Relaxed crystal structures

Sr4Te3 (R-3m), relaxed in r2SCAN:
{"group": "R-3m", "cell": {"a": 4.675, "c": 45.999}, "sites": [["Sr", "6c", 0, 0, 0.1281], ["Sr", "6c", 0, 0, 0.3757], ["Te", "3a", 0, 0, 0], ["Te", "6c", 0, 0, 0.248]]}

Sr4Te3 (Pm-3m), relaxed in r2SCAN:
{"group": "Pm-3m", "cell": {"a": 6.658}, "sites": [["Sr", "1a", 0, 0, 0], ["Sr", "3c", 0, 0.5, 0.5], ["Te", "3d", 0.5, 0, 0]]}

Y2ScTe4 (C2/m), relaxed in PBEsol:
{"group": "C2/m", "cell": {"a": 15.557, "b": 4.205, "c": 7.377, "beta": 118.04}, "sites": [["Y", "4i", 0.2558, 0, 0.2689], ["Sc", "2a", 0, 0, 0], ["Te", "4i", 0.1124, 0, 0.4414], ["Te", "4i", 0.3784, 0, 0.0411]]}

SrLa3Te4 (Cmmm), relaxed in r2SCAN:
{"group": "Cmmm", "cell": {"a": 9.271, "b": 13.07, "c": 4.601}, "sites": [["Sr", "2a", 0, 0, 0], ["La", "2b", 0.5, 0, 0], ["La", "4f", 0.25, 0.25, 0.5], ["Te", "4h", 0.2514, 0, 0.5], ["Te", "4i", 0, 0.2503, 0]]}

NaLa3Te4 (I4/mmm), relaxed in r2SCAN:
{"group": "I4/mmm", "cell": {"a": 6.481, "c": 13.005}, "sites": [["Na", "2a", 0, 0, 0], ["La", "2b", 0, 0, 0.5], ["La", "4d", 0, 0.5, 0.25], ["Te", "4c", 0, 0.5, 0], ["Te", "4e", 0, 0, 0.2474]]}
